Relaxed structures from a DFT study of the reaction H* + H* → H2(g) (recombinative desorption) at neighbouring atoms of two dimers in one row (Si-H and Si-H) on H-covered Si(001)-2×1, with one As atom as the first atom's partner in its dimer

They can include metastable forms and reference structures, such as a clean host or a free molecule. Learned potentials proposed many of the starting structures, and made any amorphous part.

A slab (AsH47Si111), relaxed in r2SCAN+rVV10 with the first 64 atoms held:
159
Lattice="15.3748 0 0 0 15.3748 0 0 0 25" pbc="T T F"
H 1.922 0.789 6
H 5.766 0.789 6
H 9.609 0.789 6
H 13.453 0.789 6
H 1.922 3.055 6
H 5.766 3.055 6
H 9.609 3.055 6
H 13.453 3.055 6
H 1.922 4.633 6
H 5.766 4.633 6
H 9.609 4.633 6
H 13.453 4.633 6
H 1.922 6.899 6
H 5.766 6.899 6
H 9.609 6.899 6
H 13.453 6.899 6
H 1.922 8.476 6
H 5.766 8.476 6
H 9.609 8.476 6
H 13.453 8.476 6
H 1.922 10.742 6
H 5.766 10.742 6
H 9.609 10.742 6
H 13.453 10.742 6
H 1.922 12.32 6
H 5.766 12.32 6
H 9.609 12.32 6
H 13.453 12.32 6
H 1.922 14.586 6
H 5.766 14.586 6
H 9.609 14.586 6
H 13.453 14.586 6
Si 1.922 1.922 6.968
Si 5.766 1.922 6.968
Si 9.609 1.922 6.968
Si 13.453 1.922 6.968
Si 1.922 5.766 6.968
Si 5.766 5.766 6.968
Si 9.609 5.766 6.968
Si 13.453 5.766 6.968
Si 1.922 9.609 6.968
Si 5.766 9.609 6.968
Si 9.609 9.609 6.968
Si 13.453 9.609 6.968
Si 1.922 13.453 6.968
Si 5.766 13.453 6.968
Si 9.609 13.453 6.968
Si 13.453 13.453 6.968
Si 0 1.922 8.327
Si 3.844 1.922 8.327
Si 7.687 1.922 8.327
Si 11.531 1.922 8.327
Si 0 5.766 8.327
Si 3.844 5.766 8.327
Si 7.687 5.766 8.327
Si 11.531 5.766 8.327
Si 0 9.609 8.327
Si 3.844 9.609 8.327
Si 7.687 9.609 8.327
Si 11.531 9.609 8.327
Si 0 13.453 8.327
Si 3.844 13.453 8.327
Si 7.687 13.453 8.327
Si 11.531 13.453 8.327
Si 3.879 0 9.685
Si 7.657 0 9.686
Si 11.565 0 9.684
Si 15.343 0 9.684
Si 3.877 3.845 9.686
Si 7.652 3.843 9.683
Si 11.566 3.843 9.683
Si 15.339 3.846 9.688
Si 3.876 7.687 9.685
Si 7.649 7.687 9.678
Si 11.566 7.687 9.681
Si 15.345 7.687 9.682
Si 3.877 11.53 9.686
Si 7.652 11.532 9.683
Si 11.566 11.531 9.683
Si 15.339 11.529 9.688
Si 9.605 7.687 10.942
Si 1.923 0 10.958
Si 9.612 0 10.961
Si 1.921 3.845 10.959
Si 9.609 3.836 10.951
Si 1.922 7.687 10.959
Si 1.921 11.53 10.959
Si 9.609 11.538 10.951
Si 5.768 0 11.128
Si 13.454 0 11.126
Si 5.768 3.845 11.13
Si 13.448 3.85 11.134
Si 5.766 7.687 11.126
Si 13.457 7.687 11.121
Si 5.768 11.529 11.13
Si 13.448 11.525 11.134
Si 1.923 1.922 12.274
Si 9.612 1.923 12.276
Si 1.921 5.766 12.276
Si 9.605 5.765 12.25
Si 1.921 9.609 12.276
Si 9.605 9.609 12.25
Si 1.923 13.453 12.274
Si 9.612 13.452 12.276
Si 5.769 1.923 12.53
Si 13.454 1.923 12.528
Si 5.772 5.77 12.532
Si 13.446 5.779 12.537
Si 5.772 9.604 12.532
Si 13.446 9.595 12.537
Si 5.769 13.452 12.53
Si 13.454 13.452 12.528
Si 11.392 5.812 13.749
Si 11.392 9.563 13.749
Si 0.111 1.922 13.767
Si 3.736 1.922 13.768
Si 7.801 1.924 13.771
Si 11.425 1.932 13.769
Si 0.108 5.769 13.772
Si 3.736 5.767 13.769
Si 7.816 5.764 13.762
Si 0.108 9.606 13.771
Si 3.736 9.608 13.769
Si 7.815 9.61 13.762
Si 11.425 13.443 13.769
Si 0.111 13.452 13.767
Si 3.736 13.452 13.768
Si 7.801 13.451 13.771
Si 0.718 0 14.987
Si 3.127 0 14.987
Si 8.41 0 14.988
Si 10.819 0 14.987
Si 0.717 3.844 14.987
Si 3.126 3.844 14.987
Si 8.418 3.846 14.987
Si 10.826 3.872 14.979
Si 0.721 7.687 14.993
Si 3.129 7.687 14.99
Si 8.486 7.687 14.95
Si 0.717 11.53 14.988
Si 3.126 11.53 14.987
Si 8.418 11.529 14.987
Si 10.825 11.503 14.979
As 10.931 7.687 15.197
H 0.183 0 16.38
H 3.662 0.001 16.381
H 7.876 -0.001 16.382
H 11.352 0 16.382
H 0.183 3.842 16.381
H 3.661 3.844 16.381
H 7.88 3.856 16.38
H 11.365 3.878 16.371
H 0.186 7.687 16.387
H 3.667 7.688 16.382
H 7.979 7.687 16.354
H 0.183 11.532 16.382
H 3.661 11.531 16.381
H 7.879 11.519 16.379
H 11.364 11.497 16.371
